Relaxed structures: Ca2Co3Au

Biaxial strain was applied to Ca2Co3Au in the (10-10) plane. Positive strain is tensile. Indices refer to the conventional cell of the ordered crystal (R-3m). The atoms and the rest of the lattice relaxed, so that the only stress is the imposed one.

Ca2Co3Au (R-3m), spin-polarized, relaxed in HISS (doubtful):
{"group": "R-3m", "cell": {"a": 5.276, "c": 14.645}, "sites": [["Au", "3a", 0, 0, 0], ["Ca", "6c", 0, 0, 0.3789], ["Co", "9d", 0, 0.5, 0.5]]}

Ca2Co3Au (R-3m), -2% biaxial strain in the (10-10) plane, spin-polarized, relaxed in r2SCAN:
{"group": "C2/m", "cell": {"a": 8.886, "b": 4.952, "c": 5.414, "beta": 122.79}, "sites": [["Au", "2a", 0, 0, 0], ["Ca", "4i", 0.1206, 0.5, 0.8606], ["Co", "2c", 0, 0, 0.5], ["Co", "4f", 0.25, 0.25, 0.5]]}

Ca2Co3Au (R-3m), -2% biaxial strain in the (10-10) plane, spin-polarized, relaxed in PBEsol:
{"group": "C2/m", "cell": {"a": 8.837, "b": 4.908, "c": 5.259, "beta": 123.65}, "sites": [["Au", "2a", 0, 0, 0], ["Ca", "4i", 0.1213, 0.5, 0.8614], ["Co", "2c", 0, 0, 0.5], ["Co", "4f", 0.25, 0.25, 0.5]]}

Ca2Co3Au (R-3m), -2% biaxial strain in the (10-10) plane, spin-polarized, relaxed in HSE06:
{"group": "C2/m", "cell": {"a": 9.075, "b": 5.068, "c": 5.56, "beta": 122.28}, "sites": [["Au", "2a", 0, 0, 0], ["Ca", "4i", 0.1219, 0.5, 0.8661], ["Co", "2c", 0, 0, 0.5], ["Co", "4f", 0.25, 0.25, 0.5]]}

Ca2Co3Au (R-3m), -2% biaxial strain in the (10-10) plane, spin-polarized, relaxed in HISS (doubtful):
{"group": "C2/m", "cell": {"a": 9.319, "b": 5.17, "c": 5.43, "beta": 118.68}, "sites": [["Au", "2a", 0, 0, 0], ["Ca", "4i", 0.1259, 0.5, 0.8704], ["Co", "2c", 0, 0, 0.5], ["Co", "4f", 0.25, 0.25, 0.5]]}

Ca2Co3Au (R-3m), -1% biaxial strain in the (10-10) plane, spin-polarized, relaxed in r2SCAN:
{"group": "C2/m", "cell": {"a": 8.816, "b": 5.003, "c": 5.45, "beta": 122.46}, "sites": [["Au", "2a", 0, 0, 0], ["Ca", "4i", 0.12, 0.5, 0.8594], ["Co", "2c", 0, 0, 0.5], ["Co", "4f", 0.25, 0.25, 0.5]]}

Ca2Co3Au (R-3m), -1% biaxial strain in the (10-10) plane, spin-polarized, relaxed in PBEsol:
{"group": "C2/m", "cell": {"a": 8.753, "b": 4.958, "c": 5.29, "beta": 123.28}, "sites": [["Au", "2a", 0, 0, 0], ["Ca", "4i", 0.1204, 0.5, 0.86], ["Co", "2c", 0, 0, 0.5], ["Co", "4f", 0.25, 0.25, 0.5]]}

Ca2Co3Au (R-3m), -1% biaxial strain in the (10-10) plane, spin-polarized, relaxed in HSE06:
{"group": "C2/m", "cell": {"a": 9.015, "b": 5.119, "c": 5.607, "beta": 122.12}, "sites": [["Au", "2a", 0, 0, 0], ["Ca", "4i", 0.1214, 0.5, 0.8644], ["Co", "2c", 0, 0, 0.5], ["Co", "4f", 0.25, 0.25, 0.5]]}

Ca2Co3Au (R-3m), -1% biaxial strain in the (10-10) plane, spin-polarized, relaxed in HISS (doubtful):
{"group": "C2/m", "cell": {"a": 9.185, "b": 5.223, "c": 5.703, "beta": 122.08}, "sites": [["Au", "2a", 0, 0, 0], ["Ca", "4i", 0.1215, 0.5, 0.8652], ["Co", "2c", 0, 0, 0.5], ["Co", "4f", 0.25, 0.25, 0.5]]}

Ca2Co3Au (R-3m), +1% biaxial strain in the (10-10) plane, spin-polarized, relaxed in r2SCAN:
{"group": "C2/m", "cell": {"a": 8.692, "b": 5.104, "c": 5.52, "beta": 121.81}, "sites": [["Au", "2a", 0, 0, 0], ["Ca", "4i", 0.1188, 0.5, 0.8569], ["Co", "2c", 0, 0, 0.5], ["Co", "4f", 0.25, 0.25, 0.5]]}

Ca2Co3Au (R-3m), +1% biaxial strain in the (10-10) plane, spin-polarized, relaxed in PBEsol:
{"group": "C2/m", "cell": {"a": 8.599, "b": 5.058, "c": 5.352, "beta": 122.55}, "sites": [["Au", "2a", 0, 0, 0], ["Ca", "4i", 0.1185, 0.5, 0.8567], ["Co", "2c", 0, 0, 0.5], ["Co", "4f", 0.25, 0.25, 0.5]]}

Ca2Co3Au (R-3m), +1% biaxial strain in the (10-10) plane, spin-polarized, relaxed in HSE06:
{"group": "C2/m", "cell": {"a": 8.903, "b": 5.223, "c": 5.69, "beta": 121.63}, "sites": [["Au", "2a", 0, 0, 0], ["Ca", "4i", 0.1205, 0.5, 0.8611], ["Co", "2c", 0, 0, 0.5], ["Co", "4f", 0.25, 0.25, 0.5]]}

Ca2Co3Au (R-3m), +1% biaxial strain in the (10-10) plane, spin-polarized, relaxed in HISS:
{"group": "C2/m", "cell": {"a": 9.094, "b": 5.329, "c": 5.802, "beta": 121.84}, "sites": [["Au", "2a", 0, 0, 0], ["Ca", "4i", 0.1208, 0.5, 0.8618], ["Co", "2c", 0, 0, 0.5], ["Co", "4f", 0.25, 0.25, 0.5]]}

Ca2Co3Au (R-3m), +2% biaxial strain in the (10-10) plane, spin-polarized, relaxed in r2SCAN:
{"group": "C2/m", "cell": {"a": 8.636, "b": 5.154, "c": 5.555, "beta": 121.47}, "sites": [["Au", "2a", 0, 0, 0], ["Ca", "4i", 0.1183, 0.5, 0.8556], ["Co", "2c", 0, 0, 0.5], ["Co", "4f", 0.25, 0.25, 0.5]]}

Ca2Co3Au (R-3m), +2% biaxial strain in the (10-10) plane, spin-polarized, relaxed in PBEsol:
{"group": "C2/m", "cell": {"a": 8.529, "b": 5.108, "c": 5.383, "beta": 122.18}, "sites": [["Au", "2a", 0, 0, 0], ["Ca", "4i", 0.1175, 0.5, 0.8549], ["Co", "2c", 0, 0, 0.5], ["Co", "4f", 0.25, 0.25, 0.5]]}

Ca2Co3Au (R-3m), +2% biaxial strain in the (10-10) plane, spin-polarized, relaxed in HSE06:
{"group": "C2/m", "cell": {"a": 8.848, "b": 5.275, "c": 5.729, "beta": 121.34}, "sites": [["Au", "2a", 0, 0, 0], ["Ca", "4i", 0.1201, 0.5, 0.8594], ["Co", "2c", 0, 0, 0.5], ["Co", "4f", 0.25, 0.25, 0.5]]}

Ca2Co3Au (R-3m), +2% biaxial strain in the (10-10) plane, spin-polarized, relaxed in HISS:
{"group": "C2/m", "cell": {"a": 9.05, "b": 5.381, "c": 5.849, "beta": 121.66}, "sites": [["Au", "2a", 0, 0, 0], ["Ca", "4i", 0.1205, 0.5, 0.8601], ["Co", "2c", 0, 0, 0.5], ["Co", "4f", 0.25, 0.25, 0.5]]}

Ca2Co3Au (R-3m), +2% biaxial strain in the (10-10) plane, other dimensions held, spin-polarized, relaxed in r2SCAN:
{"group": "C2/m", "cell": {"a": 8.752, "b": 5.154, "c": 5.564, "beta": 121.63}, "sites": [["Au", "2a", 0, 0, 0], ["Ca", "4i", 0.1191, 0.5, 0.8572], ["Co", "2c", 0, 0, 0.5], ["Co", "4f", 0.25, 0.25, 0.5]]}

Ca2Co3Au (R-3m), +2% biaxial strain in the (10-10) plane, other dimensions held, spin-polarized, relaxed in PBEsol:
{"group": "C2/m", "cell": {"a": 8.674, "b": 5.108, "c": 5.396, "beta": 122.4}, "sites": [["Au", "2a", 0, 0, 0], ["Ca", "4i", 0.1185, 0.5, 0.8562], ["Co", "2c", 0, 0, 0.5], ["Co", "4f", 0.25, 0.25, 0.5]]}

Ca2Co3Au (R-3m), +2% biaxial strain in the (10-10) plane, other dimensions held, spin-polarized, relaxed in HSE06:
{"group": "C2/m", "cell": {"a": 8.957, "b": 5.275, "c": 5.732, "beta": 121.39}, "sites": [["Au", "2a", 0, 0, 0], ["Ca", "4i", 0.1203, 0.5, 0.86], ["Co", "2c", 0, 0, 0.5], ["Co", "4f", 0.25, 0.25, 0.5]]}

Ca2Co3Au (R-3m), +2% biaxial strain in the (10-10) plane, other dimensions held, spin-polarized, relaxed in HISS:
{"group": "C2/m", "cell": {"a": 9.138, "b": 5.381, "c": 5.836, "beta": 121.46}, "sites": [["Au", "2a", 0, 0, 0], ["Ca", "4i", 0.1207, 0.5, 0.8606], ["Co", "2c", 0, 0, 0.5], ["Co", "4f", 0.25, 0.25, 0.5]]}
